Relaxed structures from a DFT study of interstitial H in amorphous InGaZnO4 of low density (4.75 g/cm³)

They can include metastable forms and reference structures, such as a clean host or a free molecule. Learned potentials proposed many of the starting structures, and made any amorphous part.

A periodic cell (Ga24HIn24O96Zn24, charge -1), relaxed in r2SCAN:
169
Lattice="13.7735 0 0 0 13.7735 0 0 0 13.7735" pbc="T T T"
O 3.493 9.749 0.082
O 0.948 12.263 0.155
Ga 13.126 1.56 0.281
O 11.997 0.116 0.38
O 8.627 2.215 0.398
O 2.5 7.024 0.362
O 5.714 7.753 0.393
O 5.467 2.799 0.544
O 9.84 5.495 0.512
In 10.582 9.024 0.622
Ga 1.932 10.765 0.609
Ga 2.411 5.199 0.767
Ga 7.509 7.173 0.781
Zn 12.681 12.107 0.792
Zn 4.839 1.026 0.907
Zn 7.116 12.757 0.94
O 3.111 0.268 1.021
O 6.771 10.914 0.988
O 12.288 4.885 1.355
O 7.189 5.382 1.418
In 4.043 7.658 1.634
O 8.944 13.435 1.584
Zn 5.565 4.175 1.906
O 3.945 5.282 1.895
O 13.304 2.103 2.018
Ga 10.86 5.89 2.002
O 6.242 0.37 2.212
O 1.325 4.635 2.217
O 11.113 7.683 2.208
O 9.791 10.142 2.25
O 2.44 11.343 2.282
In 8.119 1.492 2.352
Zn 7.684 10.015 2.391
Ga 13.389 3.906 2.469
O 7.73 8.026 2.559
O 12.03 12.425 2.622
O 4.9 9.411 2.809
In 10.027 12.108 2.922
In 2.476 13.534 2.891
Zn 12.78 0.38 3.039
O 7.066 3.192 3.048
Zn 8.025 4.902 3.181
Ga 3.88 10.86 3.276
O 9.892 5.258 3.423
Zn 9.999 8.527 3.425
O 3.143 7.417 3.484
O 3.776 1.392 3.682
In 2.579 5.439 3.703
Ga 5.327 0.371 3.836
O 0.739 13.714 3.82
O 4.251 12.589 3.914
O 8.008 11.083 4.037
O 9.428 2.004 4.093
O 12.737 4.224 4.151
O 6.809 5.918 4.4
Ga 7.501 7.571 4.357
O 3.924 4.138 4.644
In 4.403 8.536 4.711
O 12.216 1.069 4.821
O 9.755 12.991 4.826
O 6.766 0.608 4.914
Zn 7.69 2.492 4.901
In 10.772 4.049 4.929
O 9.086 8.277 5.013
O 3.406 10.311 5.028
Zn 7.809 12.797 5.021
Ga 3.231 2.488 5.095
Ga 10.462 0.844 5.194
O 1.414 2.556 5.404
O 1.412 5.728 5.419
O 6.468 8.702 5.556
In 0.348 0.724 5.731
In 5.477 4.974 5.736
H 9.271 4.102 5.843
In 8.237 10.027 5.871
Zn 3.278 11.975 5.889
In 0.183 4.172 5.998
O 6.639 3.339 6.12
O 4.406 7.023 6.088
O 1.939 13.293 6.43
O 4.009 1.698 6.551
O 12.016 3.876 6.685
Zn 2.677 6.382 6.662
O 7.45 11.862 6.737
O 10.251 1.461 6.972
Zn 5.773 2.085 7.21
In 5.878 7.747 7.447
O 4.356 12.731 7.365
Ga 3.143 0.393 7.52
O 13.343 1.437 7.609
O 6.096 5.579 7.623
O 9.346 9.879 7.634
Ga 11.741 2.369 7.703
O 3.553 4.83 7.652
Ga 6.122 12.748 7.771
O 6.856 0.654 7.955
Zn 8.748 0.888 7.997
O 0.709 4.191 8.21
O 7.722 7.507 8.331
O 2.185 7.108 8.415
In 8.592 11.405 8.781
Zn 0.876 2.183 8.86
Ga 2.149 5.168 8.922
Ga 7.439 5.77 8.883
O 4.975 8.948 8.852
O 2.456 1.105 9.036
O 5.656 2.961 8.975
Ga 4.868 4.62 9.021
Zn 9.111 8.549 9.062
O 9.516 13.156 9.11
O 12.647 6.757 9.229
O 6.575 11.8 9.253
O 11.48 3.056 9.436
O 8.904 4.983 9.467
Zn 3.452 8.141 9.634
In 13.088 4.727 9.827
In 0.586 7.805 9.759
O 8.441 1.775 9.886
Ga 6.53 1.855 10.116
O 6.001 5.715 10.112
Zn 9.644 3.348 10.151
O 3.352 4.414 10.165
In 6.107 10.065 10.235
O 8.301 9.957 10.328
O 5.397 0.42 10.52
O 1.206 5.826 10.546
Zn 3.477 1.039 10.622
O 0.22 2.818 10.633
O 2.029 9.053 10.585
Ga 9.378 0.287 10.674
O 9.614 7.59 10.733
O 13.01 9.001 10.957
Zn 12.29 2.029 11.079
In 11.651 7.372 11.052
Zn 8.967 5.799 11.262
O 10.981 0.727 11.38
O 3.656 7.13 11.41
O 12.043 5.374 11.501
Ga 2.836 5.4 11.653
O 6.532 2.759 11.803
O 6.332 8.638 11.764
Zn 8.374 8.711 11.871
O 5.368 11.193 11.855
Ga 5.046 12.981 11.91
O 3.188 13.235 11.937
O 9.555 4.034 12.013
In 5.661 6.607 12.002
O 3.437 2.267 12.089
Zn 1.553 2.808 12.101
O 8.588 0.018 12.309
Ga 4.887 3.235 12.605
In 2.398 8.442 12.551
O 4.47 5.007 12.703
O 7.589 6.104 12.671
Ga 12.973 9.413 12.76
Zn 7.242 1.318 12.895
O 1.79 4.54 12.969
O 0.858 1.261 13.073
O 11.941 2.57 13.057
O 11.807 7.955 13.093
In 11.377 4.544 13.206
Ga 2.057 13.652 13.32
In 10.221 0.812 13.427
O 5.939 13.698 13.378
In 5.615 9.844 13.462
In 8.202 4.268 13.646
O 0.855 9.458 13.574
O 11.901 10.592 13.682
O 8.63 8.492 13.754

A periodic cell (Ga24HIn24O96Zn24, charge -1), relaxed in HSE06:
169
Lattice="13.7735 0 0 0 13.7735 0 0 0 13.7735" pbc="T T T"
O 3.476 9.799 0.044
O 0.933 12.264 0.118
O 11.966 0.144 0.334
Ga 13.128 1.559 0.28
O 8.651 2.223 0.409
O 2.515 7.046 0.382
O 5.709 7.761 0.407
O 5.436 2.79 0.534
O 9.882 5.484 0.504
In 10.592 9.013 0.628
Ga 1.905 10.774 0.594
Ga 2.406 5.222 0.78
Ga 7.5 7.186 0.788
Zn 12.613 12.125 0.76
Zn 4.819 1.013 0.896
O 3.08 0.269 1.03
O 6.754 10.883 0.993
Zn 7.075 12.733 0.995
O 12.316 4.888 1.344
O 7.217 5.381 1.406
In 4.06 7.624 1.659
O 8.856 13.385 1.695
Zn 5.583 4.172 1.871
O 3.949 5.277 1.894
O 13.299 2.107 2.009
Ga 10.888 5.887 1.999
O 6.195 0.381 2.213
O 1.333 4.642 2.228
O 11.13 7.677 2.209
O 9.823 10.136 2.261
O 2.382 11.34 2.278
In 8.116 1.468 2.352
Zn 7.716 10.009 2.383
Ga 13.398 3.906 2.469
O 7.711 8.024 2.562
O 11.995 12.457 2.595
O 4.832 9.406 2.816
In 2.459 13.534 2.896
O 7.085 3.178 3.028
In 10.014 12.105 2.954
Zn 12.778 0.381 3.067
Zn 8.042 4.887 3.181
Ga 3.803 10.843 3.281
O 9.918 5.242 3.406
Zn 10.053 8.546 3.447
O 3.174 7.38 3.503
O 3.753 1.373 3.717
In 2.585 5.423 3.716
Ga 5.296 0.341 3.833
O 0.742 13.729 3.841
O 4.205 12.569 3.901
O 8.038 11.059 4.048
O 9.404 1.967 4.103
O 12.749 4.224 4.149
O 6.839 5.91 4.407
Ga 7.514 7.569 4.355
O 3.915 4.136 4.677
In 4.399 8.542 4.718
O 12.211 1.056 4.847
O 6.743 0.563 4.894
Zn 7.646 2.443 4.881
In 10.796 4.079 4.935
O 9.769 12.973 4.865
O 9.098 8.27 5.008
O 3.362 10.287 5.036
Zn 7.819 12.775 5.034
Ga 3.227 2.479 5.123
Ga 10.454 0.84 5.209
O 1.41 2.553 5.435
O 1.419 5.726 5.421
O 6.475 8.692 5.55
In 0.34 0.725 5.749
In 5.5 4.972 5.719
H 9.308 4.108 5.849
In 8.245 10.01 5.869
Zn 3.233 11.941 5.921
In 0.197 4.18 6.001
O 6.62 3.32 6.104
O 4.416 7.039 6.092
O 1.909 13.277 6.456
O 3.99 1.689 6.581
O 12.04 3.885 6.675
Zn 2.683 6.4 6.667
O 7.428 11.823 6.734
O 10.253 1.47 6.983
Zn 5.764 2.085 7.228
In 5.882 7.744 7.444
O 4.34 12.711 7.369
Ga 3.129 0.37 7.53
O 13.339 1.444 7.618
O 6.094 5.576 7.604
O 9.35 9.881 7.625
Ga 11.744 2.385 7.694
O 3.547 4.858 7.67
Ga 6.111 12.728 7.762
O 6.851 0.629 7.916
Zn 8.743 0.873 7.999
O 0.715 4.212 8.217
O 7.734 7.491 8.289
O 2.171 7.131 8.417
In 8.577 11.386 8.769
Zn 0.886 2.194 8.858
Ga 2.149 5.194 8.932
Ga 7.438 5.766 8.854
O 4.999 8.926 8.869
O 2.448 1.085 9.042
O 5.665 2.973 8.989
Ga 4.866 4.629 9.019
Zn 9.11 8.536 9.046
O 9.492 13.129 9.111
O 12.656 6.772 9.236
O 6.569 11.776 9.238
O 11.494 3.094 9.418
O 8.883 4.973 9.466
Zn 3.443 8.158 9.638
In 13.103 4.753 9.822
In 0.585 7.82 9.763
O 8.434 1.767 9.876
Ga 6.53 1.867 10.135
Zn 9.648 3.347 10.136
O 6.002 5.744 10.084
O 3.358 4.448 10.167
In 6.111 10.061 10.245
O 8.29 9.939 10.311
O 5.413 0.42 10.527
O 1.213 5.851 10.549
Zn 3.484 1.02 10.622
O 0.24 2.85 10.63
O 2.02 9.051 10.601
Ga 9.382 0.282 10.655
O 9.626 7.583 10.727
O 12.999 9.008 10.949
Zn 12.32 2.053 11.033
In 11.654 7.383 11.047
O 10.993 0.772 11.302
Zn 8.966 5.791 11.252
O 3.664 7.15 11.431
O 12.062 5.391 11.496
Ga 2.855 5.422 11.658
O 6.537 2.747 11.815
O 6.333 8.643 11.782
Zn 8.378 8.701 11.872
O 5.38 11.192 11.853
Ga 5.058 12.979 11.913
O 9.577 4.03 12.014
In 5.677 6.61 11.982
O 3.203 13.243 11.953
O 3.444 2.285 12.059
Zn 1.567 2.827 12.112
O 8.643 0.066 12.312
Ga 4.89 3.24 12.596
In 2.405 8.456 12.564
O 4.5 5.016 12.679
O 7.592 6.097 12.664
Ga 12.968 9.416 12.751
Zn 7.252 1.31 12.917
O 11.941 2.58 13.049
O 1.819 4.564 12.975
O 0.86 1.275 13.076
O 11.806 7.961 13.082
In 11.411 4.564 13.195
In 10.274 0.955 13.327
Ga 2.045 13.65 13.316
O 5.951 13.687 13.381
In 5.591 9.845 13.464
O 0.845 9.451 13.568
In 8.247 4.284 13.65
O 11.883 10.581 13.667
O 8.65 8.474 13.76

A periodic cell (Ga24HIn24O96Zn24, charge -1), relaxed in r2SCAN:
169
Lattice="13.7735 0 0 0 13.7735 0 0 0 13.7735" pbc="T T T"
O 3.462 9.746 0.08
O 0.904 12.232 0.136
O 8.51 2.126 0.225
O 11.957 0.144 0.313
Ga 13.103 1.567 0.262
O 2.497 7.028 0.356
O 5.703 7.733 0.385
O 5.401 2.784 0.528
O 9.837 5.41 0.627
In 10.579 9.011 0.638
Ga 1.881 10.734 0.603
Ga 2.461 5.2 0.734
Ga 7.499 7.167 0.798
Zn 12.657 12.141 0.785
Zn 7.043 12.688 0.811
Zn 4.796 1.004 0.857
O 3.105 0.157 0.987
O 6.735 10.849 0.963
O 8.917 13.229 1.333
O 7.211 5.389 1.434
O 12.293 4.887 1.455
In 4.03 7.669 1.637
Zn 5.524 4.173 1.889
O 3.966 5.327 1.885
O 13.289 2.083 2.02
Ga 10.848 5.86 2.094
O 6.181 0.282 2.16
In 8.06 1.437 2.209
O 1.409 4.595 2.187
O 11.082 7.652 2.249
O 9.814 10.142 2.254
O 2.314 11.279 2.3
Ga 13.491 3.884 2.43
Zn 7.709 10.03 2.365
O 7.708 8.05 2.574
O 11.968 12.485 2.605
O 4.857 9.416 2.803
In 2.402 13.497 2.844
In 9.964 12.149 2.889
O 6.904 3.263 3.023
Zn 12.754 0.401 3.061
Zn 8 4.875 3.202
Ga 3.765 10.807 3.274
O 3.143 7.419 3.496
Zn 10.034 8.591 3.458
O 3.723 1.36 3.627
O 9.914 5.19 3.577
H 9.559 2.225 3.749
In 2.614 5.433 3.703
Ga 5.236 0.276 3.755
O 0.704 13.697 3.832
O 4.141 12.537 3.892
O 8.083 11.156 4.008
O 12.991 4.235 4.163
Ga 7.531 7.617 4.373
O 6.927 5.937 4.482
O 3.982 4.128 4.629
Zn 7.326 2.316 4.677
O 9.678 2.427 4.72
In 4.42 8.537 4.712
In 11.069 4.045 4.838
O 9.71 13.187 4.769
O 12.263 1.116 4.869
O 6.543 0.52 4.993
O 9.111 8.337 5.034
O 3.361 10.274 5.05
Zn 7.793 12.859 4.999
Ga 3.273 2.474 5.053
Ga 10.583 0.831 5.431
O 1.47 2.563 5.417
O 1.469 5.745 5.428
O 6.487 8.752 5.556
In 0.405 0.748 5.739
In 5.553 4.944 5.721
In 8.248 10.085 5.873
Zn 3.28 11.961 5.885
O 6.794 3.341 6.111
In 0.287 4.18 6.073
O 4.469 7.002 6.061
O 1.962 13.301 6.432
O 4.058 1.706 6.514
O 11.977 3.941 6.672
Zn 2.733 6.416 6.66
O 7.495 11.92 6.72
O 10.352 1.423 7.169
Zn 5.82 2.113 7.167
O 4.376 12.728 7.34
In 5.912 7.732 7.433
Ga 3.191 0.408 7.494
O 13.391 1.554 7.585
O 6.103 5.552 7.627
O 9.338 9.899 7.648
O 3.541 4.847 7.651
Ga 11.788 2.45 7.786
Ga 6.138 12.758 7.754
O 6.859 0.672 7.995
Zn 8.748 0.902 8.047
O 0.696 4.239 8.219
O 7.745 7.473 8.321
O 2.19 7.136 8.405
O 4.988 8.924 8.833
In 8.61 11.418 8.821
Zn 0.927 2.217 8.875
O 5.634 2.959 8.929
Ga 2.152 5.21 8.918
Ga 7.435 5.746 8.904
O 2.484 1.122 8.995
Ga 4.857 4.616 9.011
Zn 9.098 8.554 9.06
O 9.563 13.158 9.12
O 12.656 6.775 9.232
O 6.579 11.775 9.218
O 11.503 3.133 9.488
O 8.902 4.959 9.484
Zn 3.462 8.142 9.637
In 0.582 7.843 9.746
O 8.425 1.787 9.897
In 13.119 4.762 9.913
Ga 6.488 1.811 10.046
O 5.987 5.707 10.112
Zn 9.64 3.336 10.223
O 3.34 4.415 10.155
In 6.112 10.043 10.215
O 8.3 9.954 10.34
O 5.346 0.378 10.456
O 1.215 5.862 10.546
Zn 3.443 1.039 10.614
O 0.251 2.829 10.61
O 2.034 9.063 10.579
Ga 9.368 0.301 10.672
O 9.602 7.596 10.73
O 12.993 9.043 10.946
In 11.64 7.414 11.036
Zn 12.285 2.09 11.135
Zn 8.981 5.805 11.272
O 3.662 7.128 11.408
O 10.866 0.891 11.496
O 12.054 5.452 11.547
Ga 2.835 5.396 11.644
O 6.462 2.716 11.73
O 6.337 8.614 11.75
O 5.316 11.148 11.813
Ga 4.985 12.936 11.841
Zn 8.368 8.706 11.885
O 3.133 13.2 11.877
O 9.602 4.08 12.05
In 5.665 6.585 12.012
O 3.397 2.248 12.084
Zn 1.508 2.797 12.141
O 8.475 13.617 12.194
In 2.383 8.429 12.542
Ga 4.857 3.211 12.579
O 4.455 4.993 12.704
O 7.594 6.072 12.677
Zn 7.181 1.241 12.762
Ga 12.948 9.44 12.753
O 12.296 2.796 12.981
O 1.787 4.547 12.958
O 0.857 1.219 13.087
O 11.791 7.976 13.091
In 11.406 4.596 13.255
Ga 2.03 13.602 13.284
O 5.864 13.662 13.311
In 5.575 9.809 13.43
In 10.033 0.502 13.498
O 0.826 9.425 13.564
In 8.203 4.231 13.653
O 11.879 10.61 13.691
O 8.636 8.461 13.765

A periodic cell (Ga24HIn24O96Zn24, charge -1), relaxed in HSE06:
169
Lattice="13.7735 0 0 0 13.7735 0 0 0 13.7735" pbc="T T T"
O 3.451 9.79 0.034
O 0.898 12.23 0.107
O 8.511 2.147 0.236
O 11.939 0.156 0.303
Ga 13.092 1.57 0.272
O 2.502 7.054 0.374
O 5.699 7.751 0.399
O 5.356 2.777 0.511
O 9.876 5.399 0.626
In 10.589 9.008 0.637
Ga 1.867 10.737 0.582
Ga 2.434 5.228 0.749
Ga 7.489 7.192 0.805
Zn 12.64 12.144 0.756
Zn 7.046 12.684 0.818
Zn 4.794 0.989 0.86
O 3.087 0.16 0.994
O 6.737 10.84 0.952
O 8.929 13.225 1.33
O 7.238 5.408 1.415
O 12.311 4.894 1.46
In 4.045 7.632 1.655
Zn 5.52 4.171 1.854
O 3.953 5.323 1.877
O 13.28 2.082 2.026
Ga 10.868 5.867 2.094
O 6.178 0.276 2.161
In 8.083 1.44 2.226
O 1.401 4.607 2.201
O 11.092 7.658 2.248
O 9.84 10.153 2.248
O 2.276 11.272 2.287
Ga 13.488 3.879 2.443
Zn 7.736 10.04 2.353
O 7.695 8.065 2.578
O 11.972 12.483 2.587
O 4.801 9.407 2.804
In 2.406 13.494 2.845
In 9.979 12.161 2.883
O 6.873 3.301 3.014
Zn 12.781 0.377 3.089
Zn 7.996 4.887 3.199
Ga 3.704 10.787 3.275
O 3.173 7.382 3.512
Zn 10.081 8.625 3.471
O 9.929 5.206 3.575
Ga 5.223 0.239 3.746
O 3.724 1.341 3.652
In 2.608 5.419 3.716
H 9.561 2.255 3.792
O 4.114 12.512 3.877
O 0.738 13.702 3.852
O 8.113 11.153 4.007
O 12.994 4.22 4.175
Ga 7.545 7.635 4.374
O 6.944 5.958 4.492
Zn 7.247 2.297 4.638
O 9.767 2.449 4.739
O 3.965 4.128 4.657
In 4.418 8.54 4.713
O 9.721 13.204 4.751
O 12.292 1.035 4.906
In 11.077 4.093 4.851
O 6.518 0.487 4.985
O 9.122 8.357 5.025
Zn 7.811 12.862 4.994
Ga 3.273 2.462 5.072
O 3.328 10.251 5.051
Ga 10.598 0.834 5.438
O 1.47 2.549 5.445
O 1.466 5.731 5.434
O 6.492 8.758 5.554
In 5.565 4.95 5.696
In 0.416 0.731 5.765
In 8.253 10.092 5.867
Zn 3.253 11.927 5.911
O 6.758 3.326 6.083
In 0.295 4.17 6.085
O 4.47 7.026 6.067
O 4.042 1.692 6.538
O 1.943 13.271 6.467
O 11.985 3.937 6.67
Zn 2.731 6.428 6.661
O 7.497 11.913 6.707
O 10.361 1.405 7.181
Zn 5.812 2.109 7.178
O 4.376 12.711 7.339
In 5.914 7.733 7.428
Ga 3.185 0.383 7.505
O 13.389 1.554 7.597
O 6.099 5.552 7.598
O 9.338 9.909 7.637
O 3.533 4.872 7.663
Ga 6.141 12.746 7.74
Ga 11.788 2.449 7.789
O 6.858 0.658 7.981
Zn 8.752 0.884 8.065
O 0.697 4.246 8.226
O 7.757 7.457 8.273
O 2.171 7.15 8.405
O 5.008 8.903 8.85
In 8.608 11.403 8.821
Zn 0.922 2.208 8.891
O 5.647 2.972 8.932
Ga 2.147 5.224 8.924
Ga 7.432 5.741 8.866
O 2.473 1.097 8.999
Ga 4.854 4.623 9.002
Zn 9.095 8.541 9.039
O 9.545 13.135 9.147
O 12.66 6.77 9.243
O 6.58 11.741 9.187
O 11.503 3.137 9.486
O 8.88 4.948 9.471
Zn 3.449 8.154 9.634
In 0.575 7.842 9.748
O 8.418 1.774 9.903
In 13.13 4.766 9.92
Ga 6.48 1.812 10.051
O 5.986 5.738 10.074
Zn 9.633 3.337 10.217
O 3.346 4.443 10.151
In 6.114 10.039 10.222
O 8.291 9.935 10.322
O 5.351 0.371 10.457
O 1.219 5.871 10.547
Zn 3.441 1.016 10.615
O 0.243 2.841 10.616
O 2.018 9.052 10.588
Ga 9.362 0.296 10.685
O 9.616 7.591 10.718
O 12.979 9.038 10.934
In 11.643 7.41 11.036
Zn 12.274 2.098 11.141
Zn 8.974 5.801 11.25
O 3.666 7.144 11.423
O 10.854 0.893 11.502
Ga 2.853 5.411 11.645
O 12.079 5.461 11.556
O 6.446 2.704 11.726
O 6.335 8.621 11.765
O 5.332 11.152 11.809
Ga 4.992 12.935 11.846
Zn 8.37 8.691 11.881
O 3.142 13.203 11.895
O 3.383 2.268 12.049
O 9.617 4.094 12.046
In 5.677 6.587 11.983
Zn 1.5 2.811 12.155
O 8.475 13.63 12.21
In 2.39 8.441 12.547
Ga 4.843 3.212 12.564
O 4.483 5.001 12.672
O 7.593 6.07 12.657
Ga 12.944 9.44 12.738
Zn 7.177 1.258 12.782
O 12.296 2.801 12.99
O 1.811 4.568 12.962
O 0.854 1.23 13.108
O 11.788 7.983 13.081
In 11.432 4.604 13.253
Ga 2.021 13.607 13.286
O 5.867 13.66 13.312
In 5.56 9.817 13.432
In 10.021 0.508 13.501
O 0.819 9.422 13.548
In 8.243 4.258 13.655
O 11.87 10.603 13.671
O 8.654 8.45 13.766

A periodic cell (Ga24HIn24O96Zn24, charge -1), relaxed in r2SCAN:
169
Lattice="13.7735 0 0 0 13.7735 0 0 0 13.7735" pbc="T T T"
O 8.656 8.463 0.013
O 3.482 9.778 0.073
O 0.913 12.241 0.129
Ga 13.112 1.532 0.171
O 11.952 0.117 0.284
O 8.563 2.162 0.361
O 2.53 7.029 0.354
O 5.718 7.756 0.4
O 5.402 2.783 0.541
Ga 1.897 10.752 0.606
Ga 2.496 5.196 0.717
O 9.851 5.38 0.673
In 10.614 8.94 0.679
Ga 7.509 7.162 0.81
Zn 12.653 12.111 0.763
Zn 4.785 1.017 0.91
Zn 7.045 12.73 0.929
O 3.074 0.216 1.009
O 6.794 10.881 0.986
O 7.196 5.373 1.449
O 12.295 4.87 1.472
O 8.926 13.399 1.52
In 4.053 7.657 1.652
O 13.381 2.022 1.917
Zn 5.557 4.163 1.91
O 3.981 5.309 1.894
O 6.201 0.328 2.223
O 1.407 4.607 2.159
Ga 10.822 5.759 2.212
In 8.038 1.485 2.307
Ga 13.518 3.819 2.333
O 11.096 7.583 2.274
O 9.841 10.103 2.289
O 2.341 11.316 2.298
Zn 7.743 10.01 2.384
O 7.71 8.035 2.584
O 11.98 12.469 2.575
O 4.851 9.427 2.806
In 2.405 13.524 2.879
Zn 12.752 0.397 3.003
O 6.959 3.187 3.028
In 10.002 12.093 2.967
Zn 8.006 4.856 3.228
Ga 3.783 10.835 3.283
O 3.146 7.408 3.5
Zn 10.021 8.493 3.473
O 3.725 1.375 3.664
O 9.824 5.271 3.671
In 2.599 5.425 3.69
Ga 5.255 0.319 3.837
O 0.68 13.704 3.836
O 4.162 12.566 3.904
O 9.201 1.934 4.033
O 8.083 11.139 4.022
O 13.005 3.904 4.109
H 12.525 3.068 4.305
O 6.778 5.927 4.426
Ga 7.498 7.568 4.376
O 3.941 4.128 4.64
O 12.188 1.248 4.726
In 4.407 8.546 4.716
O 9.803 13.082 4.835
Zn 7.513 2.42 4.852
O 6.639 0.555 4.973
O 3.357 10.293 5.048
Zn 7.866 12.868 5.042
Ga 10.417 1.02 5.111
Ga 3.238 2.481 5.092
O 9.079 8.286 5.052
O 1.412 5.734 5.397
O 1.447 2.556 5.487
O 6.47 8.736 5.556
In 0.322 0.763 5.717
In 5.458 4.985 5.775
In 10.069 5.054 5.942
In 8.24 10.062 5.874
Zn 3.243 11.97 5.897
In 0.213 4.191 6.074
O 4.408 7.048 6.106
O 6.706 3.392 6.162
O 1.92 13.317 6.417
O 4.047 1.692 6.53
O 11.979 4.026 6.636
Zn 2.667 6.413 6.645
O 7.468 11.897 6.725
O 10.192 1.618 6.904
Zn 5.792 2.108 7.206
O 4.348 12.736 7.352
Ga 3.143 0.409 7.495
O 13.29 1.538 7.541
In 5.884 7.78 7.452
Ga 11.695 2.505 7.639
O 3.569 4.856 7.632
O 6.107 5.614 7.648
O 9.342 9.922 7.649
Ga 6.12 12.769 7.75
O 6.862 0.671 7.969
Zn 8.758 0.952 7.981
O 0.717 4.225 8.217
O 2.184 7.128 8.407
O 7.717 7.552 8.361
Zn 0.849 2.186 8.832
In 8.604 11.462 8.794
Ga 2.162 5.196 8.911
Ga 7.453 5.81 8.909
O 4.977 8.97 8.862
O 2.438 1.116 9.005
O 5.635 2.978 8.964
Ga 4.883 4.65 9.02
Zn 9.105 8.602 9.086
O 9.537 13.222 9.101
O 12.648 6.772 9.22
O 6.573 11.807 9.228
O 11.458 3.103 9.413
O 8.92 5.021 9.494
Zn 3.453 8.159 9.634
In 0.582 7.823 9.759
O 8.419 1.827 9.879
In 13.094 4.747 9.855
Ga 6.507 1.864 10.097
O 3.365 4.449 10.149
O 6.019 5.72 10.138
Zn 9.643 3.38 10.203
In 6.13 10.075 10.237
O 8.321 10.01 10.357
O 5.379 0.425 10.508
O 1.21 5.849 10.542
Zn 3.449 1.037 10.602
O 0.214 2.83 10.581
O 2.025 9.062 10.586
Ga 9.34 0.345 10.671
O 9.603 7.626 10.752
In 11.64 7.393 11.038
O 12.997 9.018 10.961
Zn 12.24 2.111 11.089
Zn 8.971 5.83 11.296
O 3.671 7.142 11.406
O 10.853 0.892 11.49
O 12.021 5.411 11.509
Ga 2.832 5.415 11.639
O 6.498 2.759 11.79
O 6.353 8.644 11.772
Zn 8.386 8.751 11.908
O 5.376 11.191 11.853
Ga 5.03 12.975 11.887
O 3.177 13.217 11.902
In 5.671 6.611 12.025
O 3.407 2.276 12.057
Zn 1.51 2.809 12.082
O 9.58 4.085 12.057
O 8.475 13.703 12.241
In 2.408 8.447 12.55
Ga 4.855 3.231 12.595
O 4.452 5.013 12.719
O 7.596 6.1 12.711
Ga 12.963 9.398 12.771
Zn 7.18 1.297 12.857
O 1.793 4.543 12.949
O 0.854 1.2 12.98
O 12.23 2.776 12.97
O 11.822 7.92 13.105
In 11.416 4.622 13.271
Ga 2.041 13.614 13.283
O 5.886 13.689 13.383
In 10.046 0.572 13.511
In 5.605 9.841 13.463
O 0.846 9.428 13.578
In 8.218 4.255 13.676
O 11.887 10.558 13.708
